Relaxed structures from a DFT study of an adlayer of Al(CH3) on Al-terminated Al3Ta(110)

They can include metastable forms and reference structures, such as a clean host or a free molecule. Learned potentials proposed many of the starting structures, and made any amorphous part.

A slab (Al79C13H39Ta18), relaxed in rev-vdW-DF2 with the first 48 atoms held:
149
Lattice="10.8783 0 0 -2.7196 12.8247 0 0 0 27.5" pbc="T T F"
Al 1.36 2.138 6
Al 4.079 2.138 6
Al 6.799 2.138 6
Al 9.518 2.138 6
Al -1.36 6.412 6
Al 1.36 6.412 6
Al 4.079 6.412 6
Al 6.799 6.412 6
Al -1.36 10.687 6
Al 1.36 10.687 6
Al 4.079 10.687 6
Al 6.799 10.687 6
Al 0 0 7.36
Ta 2.72 0 7.36
Al 5.439 0 7.36
Ta 8.159 0 7.36
Ta 0 4.275 7.36
Al 2.72 4.275 7.36
Ta 5.439 4.275 7.36
Al 8.159 4.275 7.36
Al 0 8.55 7.36
Ta 2.72 8.55 7.36
Al 5.439 8.55 7.36
Ta 8.159 8.55 7.36
Al 1.36 2.138 8.72
Al 4.079 2.138 8.72
Al 6.799 2.138 8.72
Al 9.518 2.138 8.72
Al -1.36 6.412 8.72
Al 1.36 6.412 8.72
Al 4.079 6.412 8.72
Al 6.799 6.412 8.72
Al -1.36 10.687 8.72
Al 1.36 10.687 8.72
Al 4.079 10.687 8.72
Al 6.799 10.687 8.72
Ta 0 0 10.079
Al 2.72 0 10.079
Ta 5.439 0 10.079
Al 8.159 0 10.079
Al 0 4.275 10.079
Ta 2.72 4.275 10.079
Al 5.439 4.275 10.079
Ta 8.159 4.275 10.079
Ta 0 8.55 10.079
Al 2.72 8.55 10.079
Ta 5.439 8.55 10.079
Al 8.159 8.55 10.079
Al 1.362 2.132 11.375
Al 6.795 2.137 11.403
Al 9.515 2.139 11.444
Al -1.356 6.413 11.409
Al 1.362 6.415 11.448
Al 4.081 6.413 11.373
Al 6.8 10.688 11.36
Al 4.08 2.13 11.46
Al 6.805 6.417 11.455
Al -1.356 10.692 11.467
Al 1.356 10.69 11.452
Al 4.075 10.687 11.466
Ta 8.155 0.009 12.729
Ta 0.008 4.261 12.737
Ta 5.443 4.28 12.745
Ta 2.718 8.548 12.767
Ta 8.174 8.557 12.796
Ta -0.003 12.82 12.797
Al 8.164 4.261 12.903
Al 2.719 12.816 12.932
Al 10.872 0.018 12.97
Al 2.725 4.263 12.985
Al 0.013 8.549 12.956
Al 5.441 8.544 13.005
Al 6.789 10.696 13.926
Al 1.363 2.141 13.973
Al 4.078 6.403 13.964
Al 6.801 2.176 14.11
Al 1.337 6.325 14.146
Al 9.531 6.334 14.116
Al 9.498 2.083 14.153
Al 4.111 2.204 14.183
Al 6.824 6.433 14.162
Al 4.082 10.643 14.2
Al 1.358 10.669 14.235
Al -1.392 10.794 14.233
Al 7.772 0.02 15.475
Al -0.412 4.175 15.533
Al 2.271 8.408 15.524
Al 8.62 8.501 15.501
Al 3.273 0.088 15.605
Al 5.826 4.322 15.55
H 7.401 12.255 16.067
H 6.025 9.506 16.33
Al 8.175 2.907 16.448
H 1.768 3.121 16.434
Al 8.149 5.573 16.426
Al 5.536 1.402 16.466
H 3.622 5.326 16.49
Al -0.059 7.107 16.466
H 6.797 7.965 16.529
Al 0.033 9.786 16.527
Al 2.872 11.555 16.464
H 4.352 7.409 16.672
H 1.001 0.626 16.822
C 6.893 9.034 16.822
C 6.545 12.352 16.773
C 1.003 3.776 16.886
C 4.427 4.711 16.928
C 3.555 8.085 17.023
C 2.046 0.473 17.139
H 1.534 4.67 17.234
Al 8.279 10.597 17.159
H 6.164 11.403 17.179
H 3.949 3.799 17.307
H 4.044 9.006 17.36
H 9.513 0.211 17.591
H 2.369 1.406 17.627
H 0.597 3.259 17.769
H 4.839 5.257 17.791
H 3.075 7.614 17.893
H 6.713 8.975 17.91
H -0.643 12.519 17.912
C 7.821 6.199 18.305
C 5.309 1.894 18.393
C 8.518 2.438 18.365
C 0.184 6.564 18.374
C 3.295 11.282 18.408
H 9.607 2.376 18.526
H 6.735 6.278 18.47
H 8.274 7.173 18.542
C 0.352 9.966 18.502
H 5.679 2.899 18.634
H -0.228 5.569 18.59
H 1.26 6.54 18.61
H 4.292 11.718 18.593
H 8.069 1.487 18.679
H 4.239 1.856 18.654
H 1.296 9.448 18.721
H 3.311 10.243 18.758
H 0.437 10.998 18.864
H 5.836 1.173 19.032
H 8.125 3.224 19.026
H 8.221 5.468 19.022
H -0.292 7.286 19.05
H 2.58 11.833 19.035
H -0.436 9.464 19.077
C 8.189 10.886 19.112
H 7.149 11.145 19.37
H -2.039 11.686 19.49
H 8.444 9.961 19.652

A slab (Al80C14H42Ta18), relaxed in rev-vdW-DF2 with the first 48 atoms held:
154
Lattice="10.8783 0 0 -2.7196 12.8247 0 0 0 27.5" pbc="T T F"
Al 1.36 2.138 6
Al 4.079 2.138 6
Al 6.799 2.138 6
Al 9.518 2.138 6
Al -1.36 6.412 6
Al 1.36 6.412 6
Al 4.079 6.412 6
Al 6.799 6.412 6
Al -1.36 10.687 6
Al 1.36 10.687 6
Al 4.079 10.687 6
Al 6.799 10.687 6
Al 0 0 7.36
Ta 2.72 0 7.36
Al 5.439 0 7.36
Ta 8.159 0 7.36
Ta 0 4.275 7.36
Al 2.72 4.275 7.36
Ta 5.439 4.275 7.36
Al 8.159 4.275 7.36
Al 0 8.55 7.36
Ta 2.72 8.55 7.36
Al 5.439 8.55 7.36
Ta 8.159 8.55 7.36
Al 1.36 2.138 8.72
Al 4.079 2.138 8.72
Al 6.799 2.138 8.72
Al 9.518 2.138 8.72
Al -1.36 6.412 8.72
Al 1.36 6.412 8.72
Al 4.079 6.412 8.72
Al 6.799 6.412 8.72
Al -1.36 10.687 8.72
Al 1.36 10.687 8.72
Al 4.079 10.687 8.72
Al 6.799 10.687 8.72
Ta 0 0 10.079
Al 2.72 0 10.079
Ta 5.439 0 10.079
Al 8.159 0 10.079
Al 0 4.275 10.079
Ta 2.72 4.275 10.079
Al 5.439 4.275 10.079
Ta 8.159 4.275 10.079
Ta 0 8.55 10.079
Al 2.72 8.55 10.079
Ta 5.439 8.55 10.079
Al 8.159 8.55 10.079
Al 4.082 2.146 11.42
Al 9.513 2.135 11.431
Al 1.358 2.151 11.406
Al -1.357 6.41 11.444
Al 1.359 6.419 11.436
Al -1.359 10.69 11.387
Al 1.363 10.691 11.431
Al 4.081 10.684 11.371
Al 6.8 10.681 11.41
Al 6.798 2.128 11.465
Al 4.084 6.407 11.455
Al 6.804 6.403 11.469
Ta 5.426 4.25 12.724
Ta 2.708 0.022 12.753
Ta -0.003 4.279 12.808
Ta 2.731 8.56 12.765
Ta 8.186 8.56 12.764
Ta 5.454 12.804 12.753
Al 10.869 0.026 12.882
Al 2.732 4.301 12.901
Al 0.018 8.565 12.935
Al 5.456 0.028 12.994
Al 8.127 4.256 12.989
Al 5.464 8.484 13.023
Al 4.092 10.676 13.95
Al 6.855 10.645 14.049
Al -1.31 10.751 14.049
Al 1.354 2.126 14.102
Al 4.045 2.123 14.093
Al 9.522 2.171 14.149
Al 1.35 10.741 14.11
Al 6.791 2.115 14.25
Al 6.754 6.318 14.211
Al 1.279 6.442 14.182
Al 9.449 6.422 14.182
Al 4.018 6.48 14.192
Al 4.817 4.278 15.391
Al 6.228 12.79 15.408
Al 2.198 8.626 15.504
Al 8.548 8.696 15.471
Al 0.32 4.251 15.593
Al -0.151 12.817 15.562
H 2.314 12.442 16.081
H 8.749 4.386 16.238
H 6.424 9.316 16.268
Al 0.22 1.321 16.523
Al 2.593 2.949 16.459
Al 2.594 5.627 16.469
Al -0.127 7.327 16.476
Al -0.019 9.99 16.458
Al 8.431 11.488 16.491
C 4.26 0.105 16.7
Al 7.83 6.495 16.701
H 5.065 11.31 16.675
Al 7.19 1.616 16.784
H 6.025 7.74 16.806
C 6.864 8.461 16.815
H 4.561 1.15 16.877
C 9.634 4.143 16.859
H 6.843 4.194 17.054
C 5.755 4.346 17.125
H 4.298 8.78 17.065
C 3.246 9.085 17.14
C 5.012 12.334 17.089
H 3.21 10.181 17.249
H 9.432 3.167 17.319
H 3.939 12.404 17.36
H 5.571 5.335 17.559
H 9.736 4.854 17.689
H 1.48 12.425 17.672
H 7.039 8.778 17.848
H 5.373 3.632 17.863
H 5.587 12.338 18.023
H 2.829 8.652 18.058
C 3.2 5.962 18.348
C 2.904 2.466 18.383
H 3.987 6.73 18.376
C 0.261 10.434 18.4
C 8.014 10.977 18.393
C -0.101 1.567 18.49
C 0.067 7.081 18.456
H 2.719 1.405 18.596
H 1.34 10.409 18.618
H 6.931 10.872 18.552
C 7.106 1.968 18.739
H 3.941 2.683 18.677
H 3.629 5.032 18.746
C 7.681 6.284 18.679
H 8.489 10.032 18.687
H -0.122 11.427 18.673
H 9.773 1.218 18.77
H -0.006 2.614 18.811
H 0.151 6.039 18.798
H 0.957 7.627 18.795
H 7.422 2.982 19.017
H 2.247 3.067 19.028
H 2.401 6.271 19.029
H 6.626 6.401 18.972
H -0.796 7.536 18.96
H -0.226 9.695 19.049
H 0.625 0.976 19.062
H 6.062 1.846 19.077
H 8.027 5.314 19.062
H 8.382 11.755 19.075
H 8.242 7.075 19.194
H 7.711 1.249 19.308

A slab (Al80C14H42Ta18), relaxed in rev-vdW-DF2 with the first 48 atoms held:
154
Lattice="10.8783 0 0 -2.7196 12.8247 0 0 0 27.5" pbc="T T F"
Al 1.36 2.138 6
Al 4.079 2.138 6
Al 6.799 2.138 6
Al 9.518 2.138 6
Al -1.36 6.412 6
Al 1.36 6.412 6
Al 4.079 6.412 6
Al 6.799 6.412 6
Al -1.36 10.687 6
Al 1.36 10.687 6
Al 4.079 10.687 6
Al 6.799 10.687 6
Al 0 0 7.36
Ta 2.72 0 7.36
Al 5.439 0 7.36
Ta 8.159 0 7.36
Ta 0 4.275 7.36
Al 2.72 4.275 7.36
Ta 5.439 4.275 7.36
Al 8.159 4.275 7.36
Al 0 8.55 7.36
Ta 2.72 8.55 7.36
Al 5.439 8.55 7.36
Ta 8.159 8.55 7.36
Al 1.36 2.138 8.72
Al 4.079 2.138 8.72
Al 6.799 2.138 8.72
Al 9.518 2.138 8.72
Al -1.36 6.412 8.72
Al 1.36 6.412 8.72
Al 4.079 6.412 8.72
Al 6.799 6.412 8.72
Al -1.36 10.687 8.72
Al 1.36 10.687 8.72
Al 4.079 10.687 8.72
Al 6.799 10.687 8.72
Ta 0 0 10.079
Al 2.72 0 10.079
Ta 5.439 0 10.079
Al 8.159 0 10.079
Al 0 4.275 10.079
Ta 2.72 4.275 10.079
Al 5.439 4.275 10.079
Ta 8.159 4.275 10.079
Ta 0 8.55 10.079
Al 2.72 8.55 10.079
Ta 5.439 8.55 10.079
Al 8.159 8.55 10.079
Al 1.364 2.143 11.416
Al 4.083 2.149 11.424
Al 9.515 2.131 11.434
Al -1.358 6.404 11.435
Al 1.367 6.417 11.411
Al 6.796 6.405 11.383
Al -1.361 10.684 11.397
Al 1.357 10.69 11.441
Al 4.076 10.689 11.378
Al 6.801 10.691 11.432
Al 6.797 2.137 11.481
Al 4.08 6.418 11.481
Ta 8.164 8.537 12.714
Ta 2.706 0.011 12.757
Ta 0.01 4.264 12.779
Ta 5.421 4.293 12.807
Ta 2.723 8.551 12.792
Ta 5.435 12.816 12.754
Al 2.723 4.304 12.922
Al -0.003 8.558 12.91
Al 5.457 8.562 12.926
Al 8.137 12.814 12.909
Al 5.444 0.024 13.002
Al 8.139 4.227 13.013
Al 6.803 6.414 13.985
Al 4.099 10.693 13.977
Al 1.33 2.129 14.119
Al 4.027 2.095 14.1
Al -1.343 6.377 14.117
Al 1.326 6.434 14.106
Al 6.86 10.569 14.127
Al -1.322 10.717 14.083
Al 1.343 10.724 14.136
Al 9.504 2.145 14.158
Al 6.772 2.128 14.28
Al 4.083 6.649 14.316
Al 4.562 4.313 15.409
Al 8.738 8.552 15.417
Al 6.154 12.722 15.393
Al 0.112 4.295 15.568
Al 2.306 8.675 15.596
Al -0.244 12.809 15.563
H 8.51 4.041 16.12
H 2.187 12.374 16.175
H 6.401 8.446 16.375
Al 0.033 9.945 16.43
Al 8.308 11.412 16.445
Al 0.091 1.271 16.489
Al 2.463 2.944 16.498
Al 2.321 5.593 16.509
Al 0.01 7.273 16.453
C 4.143 0.129 16.723
H 5.994 3.598 16.733
H 7.377 6.926 16.687
H 4.974 11.413 16.727
H 4.519 1.158 16.826
Al 7.454 1.715 16.786
C 9.359 4.32 16.772
C 7.355 8.032 16.752
Al 5.014 6.568 16.963
H 4.506 9.339 16.974
C 3.417 9.309 17.145
C 4.946 12.438 17.14
C 5.777 4.603 17.173
H 9.135 5.303 17.204
H 6.805 4.981 17.315
H 3.088 10.339 17.354
H 3.871 12.558 17.381
H 9.427 3.608 17.606
H 1.313 12.533 17.73
H 7.497 8.319 17.797
H 3.231 8.732 18.063
H 5.514 12.406 18.078
H 5.348 4.38 18.16
H 6.76 10.488 18.309
C 7.797 10.857 18.302
C 2.912 2.5 18.401
C -0.415 6.986 18.4
C 0.175 10.394 18.384
C -0.123 1.585 18.461
C 2.506 5.773 18.511
H 2.782 1.434 18.624
H 3.964 2.754 18.608
H -1.427 7.381 18.59
H -0.269 11.366 18.644
C 7.187 2.176 18.701
H -0.398 5.937 18.72
H 8.439 10.067 18.709
H 1.24 10.416 18.667
H 9.764 1.258 18.803
H 0.006 2.635 18.761
C 5.359 7.178 18.831
H 6.114 2.056 18.934
H 3.361 5.239 18.94
H 1.599 5.266 18.875
H 2.493 6.801 18.892
H 5.454 8.269 18.905
H 0.625 0.989 19.003
H 7.473 3.203 18.963
H 0.284 7.546 19.037
H -0.316 9.627 18.996
H 7.855 11.718 18.984
H 2.287 3.074 19.097
H 6.321 6.737 19.142
H 7.734 1.488 19.362
H 4.598 6.854 19.551

A slab (Al80C14H42Ta18), relaxed in rev-vdW-DF2 with the first 48 atoms held:
154
Lattice="10.8783 0 0 -2.7196 12.8247 0 0 0 27.5" pbc="T T F"
Al 1.36 2.138 6
Al 4.079 2.138 6
Al 6.799 2.138 6
Al 9.518 2.138 6
Al -1.36 6.412 6
Al 1.36 6.412 6
Al 4.079 6.412 6
Al 6.799 6.412 6
Al -1.36 10.687 6
Al 1.36 10.687 6
Al 4.079 10.687 6
Al 6.799 10.687 6
Al 0 0 7.36
Ta 2.72 0 7.36
Al 5.439 0 7.36
Ta 8.159 0 7.36
Ta 0 4.275 7.36
Al 2.72 4.275 7.36
Ta 5.439 4.275 7.36
Al 8.159 4.275 7.36
Al 0 8.55 7.36
Ta 2.72 8.55 7.36
Al 5.439 8.55 7.36
Ta 8.159 8.55 7.36
Al 1.36 2.138 8.72
Al 4.079 2.138 8.72
Al 6.799 2.138 8.72
Al 9.518 2.138 8.72
Al -1.36 6.412 8.72
Al 1.36 6.412 8.72
Al 4.079 6.412 8.72
Al 6.799 6.412 8.72
Al -1.36 10.687 8.72
Al 1.36 10.687 8.72
Al 4.079 10.687 8.72
Al 6.799 10.687 8.72
Ta 0 0 10.079
Al 2.72 0 10.079
Ta 5.439 0 10.079
Al 8.159 0 10.079
Al 0 4.275 10.079
Ta 2.72 4.275 10.079
Al 5.439 4.275 10.079
Ta 8.159 4.275 10.079
Ta 0 8.55 10.079
Al 2.72 8.55 10.079
Ta 5.439 8.55 10.079
Al 8.159 8.55 10.079
Al 1.365 2.143 11.415
Al 4.084 2.149 11.427
Al 9.515 2.131 11.433
Al -1.357 6.404 11.433
Al 1.367 6.418 11.39
Al 6.797 6.403 11.378
Al -1.363 10.685 11.399
Al 1.357 10.692 11.442
Al 4.076 10.69 11.378
Al 6.799 10.688 11.435
Al 6.796 2.136 11.481
Al 4.081 6.418 11.489
Ta 8.162 8.533 12.718
Ta 2.705 0.01 12.761
Ta 0.009 4.263 12.779
Ta 5.428 4.293 12.813
Ta 2.721 8.558 12.786
Ta 5.435 12.815 12.755
Al 2.728 4.314 12.934
Al -0.006 8.571 12.904
Al 5.453 8.555 12.94
Al 8.137 12.808 12.911
Al 5.444 0.024 13.002
Al 8.143 4.224 13.01
Al 6.804 6.414 13.976
Al 1.313 6.454 14.043
Al 4.098 10.694 13.975
Al 1.325 2.129 14.114
Al 4.022 2.091 14.101
Al -1.342 6.383 14.111
Al 6.858 10.564 14.132
Al -1.325 10.709 14.092
Al 1.343 10.726 14.14
Al 9.498 2.135 14.156
Al 6.768 2.127 14.284
Al 4.062 6.649 14.343
Al 4.556 4.312 15.406
Al 8.715 8.543 15.433
Al 6.143 12.716 15.396
Al 0.027 4.279 15.566
Al 2.316 8.672 15.591
Al -0.259 12.809 15.567
H 8.429 4.077 16.132
H 2.159 12.379 16.217
Al 2.28 5.549 16.339
Al 0.02 7.261 16.433
Al 0.036 9.929 16.426
Al 8.298 11.41 16.448
Al 0.072 1.268 16.485
Al 2.44 2.932 16.49
H 6.38 8.437 16.498
H 7.315 6.918 16.724
H 4.973 11.406 16.73
C 4.11 0.14 16.751
Al 7.429 1.706 16.79
H 5.874 3.549 16.822
C 9.288 4.321 16.784
C 7.362 8.021 16.776
H 4.491 1.168 16.855
H 4.513 9.322 16.98
C 3.423 9.314 17.144
C 4.935 12.431 17.143
C 5.686 4.575 17.221
H 6.698 5.009 17.246
H 9.09 5.3 17.24
Al 4.61 6.404 17.247
H 3.103 10.352 17.328
H 3.859 12.54 17.384
H 9.346 3.587 17.6
H 7.58 8.291 17.815
H 1.264 12.549 17.759
H 3.222 8.773 18.081
H 5.502 12.402 18.082
H 5.37 4.358 18.253
H 6.764 10.483 18.318
C 7.797 10.864 18.309
C 2.875 2.547 18.412
C 2.725 5.852 18.372
C -0.323 6.924 18.393
C 0.179 10.362 18.384
C -0.147 1.592 18.456
H 1.751 5.346 18.497
H 3.925 2.801 18.628
H -1.342 7.281 18.62
H 2.743 1.485 18.655
C 7.152 2.152 18.709
H -0.27 5.869 18.695
H 8.446 10.081 18.72
H 1.244 10.395 18.665
H -0.277 11.325 18.655
H 9.741 1.257 18.795
H -0.03 2.644 18.75
H 2.603 6.841 18.831
H 6.084 2.001 18.946
C 5.376 7.185 18.915
H 5.485 8.276 18.897
H 0.603 1.005 19.005
H 7.413 3.185 18.975
H 3.404 5.243 18.986
H 0.373 7.497 19.022
H -0.302 9.583 18.99
H 7.847 11.73 18.986
H 2.24 3.127 19.096
H 6.373 6.756 19.101
H 7.72 1.476 19.365
H 4.737 6.926 19.773

A slab (Al80C14H42Ta18), relaxed in rev-vdW-DF2 with the first 48 atoms held:
154
Lattice="10.8783 0 0 -2.7196 12.8247 0 0 0 27.5" pbc="T T F"
Al 1.36 2.138 6
Al 4.079 2.138 6
Al 6.799 2.138 6
Al 9.518 2.138 6
Al -1.36 6.412 6
Al 1.36 6.412 6
Al 4.079 6.412 6
Al 6.799 6.412 6
Al -1.36 10.687 6
Al 1.36 10.687 6
Al 4.079 10.687 6
Al 6.799 10.687 6
Al 0 0 7.36
Ta 2.72 0 7.36
Al 5.439 0 7.36
Ta 8.159 0 7.36
Ta 0 4.275 7.36
Al 2.72 4.275 7.36
Ta 5.439 4.275 7.36
Al 8.159 4.275 7.36
Al 0 8.55 7.36
Ta 2.72 8.55 7.36
Al 5.439 8.55 7.36
Ta 8.159 8.55 7.36
Al 1.36 2.138 8.72
Al 4.079 2.138 8.72
Al 6.799 2.138 8.72
Al 9.518 2.138 8.72
Al -1.36 6.412 8.72
Al 1.36 6.412 8.72
Al 4.079 6.412 8.72
Al 6.799 6.412 8.72
Al -1.36 10.687 8.72
Al 1.36 10.687 8.72
Al 4.079 10.687 8.72
Al 6.799 10.687 8.72
Ta 0 0 10.079
Al 2.72 0 10.079
Ta 5.439 0 10.079
Al 8.159 0 10.079
Al 0 4.275 10.079
Ta 2.72 4.275 10.079
Al 5.439 4.275 10.079
Ta 8.159 4.275 10.079
Ta 0 8.55 10.079
Al 2.72 8.55 10.079
Ta 5.439 8.55 10.079
Al 8.159 8.55 10.079
Al 1.364 2.143 11.416
Al 4.083 2.149 11.424
Al 9.515 2.131 11.434
Al -1.358 6.405 11.435
Al 1.367 6.418 11.41
Al 6.796 6.405 11.382
Al -1.361 10.684 11.397
Al 1.357 10.69 11.441
Al 4.076 10.689 11.378
Al 6.801 10.691 11.432
Al 6.797 2.137 11.481
Al 4.08 6.418 11.481
Ta 8.164 8.537 12.715
Ta 2.706 0.011 12.757
Ta 0.01 4.265 12.779
Ta 5.421 4.293 12.807
Ta 2.724 8.552 12.792
Ta 5.436 12.816 12.754
Al 2.723 4.304 12.922
Al -0.003 8.559 12.91
Al 5.457 8.562 12.926
Al 8.137 12.815 12.909
Al 5.445 0.025 13.001
Al 8.139 4.227 13.012
Al 6.803 6.414 13.985
Al 4.1 10.693 13.977
Al 1.33 2.129 14.119
Al 4.026 2.095 14.1
Al -1.342 6.378 14.117
Al 1.326 6.435 14.104
Al 6.861 10.569 14.127
Al -1.322 10.717 14.083
Al 1.343 10.725 14.135
Al 9.503 2.146 14.158
Al 6.771 2.128 14.28
Al 4.082 6.648 14.316
Al 4.56 4.312 15.408
Al 8.737 8.553 15.418
Al 6.154 12.722 15.393
Al 0.109 4.296 15.568
Al 2.305 8.677 15.594
Al -0.245 12.81 15.564
H 8.505 4.052 16.115
H 2.185 12.373 16.178
H 6.399 8.447 16.374
Al 0.033 9.945 16.43
Al 8.308 11.414 16.445
Al 0.089 1.272 16.489
Al 2.461 2.944 16.499
Al 2.32 5.591 16.505
Al 0.01 7.273 16.452
C 4.142 0.13 16.724
H 5.989 3.596 16.735
H 7.374 6.927 16.685
H 4.977 11.412 16.728
H 4.519 1.159 16.825
Al 7.452 1.715 16.785
C 9.354 4.321 16.77
C 7.353 8.032 16.751
Al 5.007 6.566 16.968
H 4.506 9.337 16.974
C 3.417 9.307 17.144
C 4.947 12.437 17.139
C 5.772 4.601 17.175
H 9.133 5.303 17.21
H 6.8 4.979 17.317
H 3.088 10.337 17.355
H 3.871 12.555 17.379
H 9.417 3.603 17.599
H 1.311 12.537 17.733
H 7.495 8.319 17.797
H 3.23 8.73 18.062
H 5.513 12.407 18.078
H 5.343 4.378 18.163
H 6.761 10.491 18.311
C 7.798 10.859 18.303
C 2.91 2.501 18.403
C -0.409 6.989 18.4
C 0.176 10.395 18.384
C -0.127 1.59 18.46
C 2.511 5.775 18.506
H 2.778 1.435 18.627
H 3.962 2.753 18.61
H -1.419 7.388 18.593
H -0.269 11.367 18.643
C 7.182 2.173 18.701
H -0.397 5.939 18.721
H 8.44 10.068 18.71
H 1.24 10.418 18.666
H 9.757 1.268 18.8
H 0.006 2.64 18.758
C 5.36 7.176 18.835
H 6.109 2.053 18.933
H 3.364 5.239 18.937
H 1.603 5.27 18.869
H 2.499 6.803 18.888
H 5.452 8.267 18.909
H 0.617 0.991 19.004
H 7.468 3.2 18.965
H 0.294 7.545 19.035
H -0.315 9.628 18.996
H 7.857 11.72 18.985
H 2.285 3.076 19.099
H 6.325 6.738 19.141
H 7.728 1.484 19.361
H 4.603 6.85 19.558

A slab (Al82C16H48Ta18), relaxed in rev-vdW-DF2 with the first 48 atoms held:
164
Lattice="10.8783 0 0 -2.7196 12.8247 0 0 0 27.5" pbc="T T F"
Al 1.36 2.138 6
Al 4.079 2.138 6
Al 6.799 2.138 6
Al 9.518 2.138 6
Al -1.36 6.412 6
Al 1.36 6.412 6
Al 4.079 6.412 6
Al 6.799 6.412 6
Al -1.36 10.687 6
Al 1.36 10.687 6
Al 4.079 10.687 6
Al 6.799 10.687 6
Al 0 0 7.36
Ta 2.72 0 7.36
Al 5.439 0 7.36
Ta 8.159 0 7.36
Ta 0 4.275 7.36
Al 2.72 4.275 7.36
Ta 5.439 4.275 7.36
Al 8.159 4.275 7.36
Al 0 8.55 7.36
Ta 2.72 8.55 7.36
Al 5.439 8.55 7.36
Ta 8.159 8.55 7.36
Al 1.36 2.138 8.72
Al 4.079 2.138 8.72
Al 6.799 2.138 8.72
Al 9.518 2.138 8.72
Al -1.36 6.412 8.72
Al 1.36 6.412 8.72
Al 4.079 6.412 8.72
Al 6.799 6.412 8.72
Al -1.36 10.687 8.72
Al 1.36 10.687 8.72
Al 4.079 10.687 8.72
Al 6.799 10.687 8.72
Ta 0 0 10.079
Al 2.72 0 10.079
Ta 5.439 0 10.079
Al 8.159 0 10.079
Al 0 4.275 10.079
Ta 2.72 4.275 10.079
Al 5.439 4.275 10.079
Ta 8.159 4.275 10.079
Ta 0 8.55 10.079
Al 2.72 8.55 10.079
Ta 5.439 8.55 10.079
Al 8.159 8.55 10.079
Al 1.359 2.139 11.381
Al 4.09 2.145 11.408
Al 9.513 2.137 11.424
Al 1.356 6.409 11.398
Al 4.085 6.415 11.427
Al 9.502 6.41 11.439
Al -1.36 10.68 11.414
Al 1.366 10.684 11.417
Al 6.8 10.689 11.437
Al 6.802 2.147 11.473
Al 6.793 6.416 11.482
Al 4.085 10.693 11.461
Ta 8.194 0.024 12.728
Ta 0.01 12.821 12.748
Ta -0.016 4.265 12.768
Ta 5.408 4.297 12.762
Ta 2.713 8.537 12.766
Ta 8.174 8.535 12.774
Al 10.874 0.011 12.879
Al 2.712 4.253 12.889
Al 0.001 8.549 12.945
Al 5.49 0.009 12.96
Al 8.104 4.273 12.976
Al 5.44 8.555 13.004
Al 1.356 2.104 14.037
Al 4.043 2.045 14.065
Al 9.499 2.219 14.143
Al 1.321 6.364 14.063
Al 4.038 6.456 14.135
Al 6.875 10.586 14.124
Al 1.439 10.727 14.107
Al -1.268 10.771 14.104
Al 6.762 2.156 14.246
Al 9.5 6.325 14.178
Al 4.13 10.77 14.181
Al 6.77 6.391 14.317
Al 4.637 4.17 15.326
Al 6.307 12.792 15.307
Al 2.323 8.526 15.422
Al 8.943 8.597 15.358
Al 2.484 0.054 15.535
Al 0.406 4.17 15.469
H 4.651 8.388 15.989
H 2.24 12.652 15.967
H 8.937 4.365 16.404
Al 0.144 9.957 16.436
Al 0.176 1.38 16.491
Al 2.613 2.858 16.471
Al 2.513 5.55 16.454
Al 0.164 7.294 16.492
H 7.11 9.353 16.519
Al 8.385 11.579 16.475
Al 7.848 1.961 16.641
H 5.068 11.656 16.591
C 4.174 0.202 16.656
Al 2.944 10.698 16.705
Al 5.312 6.251 16.797
Al 8.135 6.509 16.755
C 3.984 8.817 16.761
H 5.532 3.102 16.886
C 9.917 4.225 16.908
H 4.521 1.195 16.963
C 7.711 8.582 17.041
C 5.086 12.688 17.008
C 5.699 4.171 17.132
H 6.738 0.105 17.168
H 6.791 4.261 17.182
H 4.647 9.488 17.337
H 3.667 8.066 17.493
H 9.829 3.38 17.596
H -0.753 5.082 17.557
H 6.919 8.063 17.6
H 1.382 12.429 17.573
H 8.33 9.059 17.808
H 5.572 12.617 17.984
H 5.287 4.257 18.147
H 6.712 10.698 18.284
C 7.653 11.267 18.343
C 3.04 2.393 18.391
C -0.061 10.496 18.37
C 0.103 1.645 18.489
C 2.47 5.522 18.471
C 0.037 7.346 18.502
H -0.313 11.559 18.505
H 2.838 1.334 18.593
C 7.552 2.284 18.602
H 4.107 2.563 18.604
C 8.124 6.002 18.711
C 5.234 6.873 18.735
C 3.173 10.912 18.689
H 6.477 2.134 18.807
H 0.406 2.655 18.796
H 1.576 4.945 18.75
H -0.886 7.841 18.826
H 7.426 12.229 18.815
H 9.971 1.474 18.878
H 3.34 5.006 18.893
H 2.391 6.506 18.944
H 0.878 7.959 18.859
H -0.845 9.902 18.851
H 0.861 10.295 18.925
H 4.248 10.996 18.922
H 0.774 0.929 18.98
H 7.825 3.279 18.973
H 7.361 5.259 18.964
H 0.093 6.38 19.014
H 4.213 7.139 19.025
H 5.849 7.75 18.982
H 8.316 10.733 19.032
H 2.464 2.987 19.108
H 9.078 5.593 19.053
H 8.084 1.544 19.217
H 2.823 9.994 19.191
H 2.668 11.769 19.157
H 7.917 6.895 19.319
H 5.551 6.063 19.407
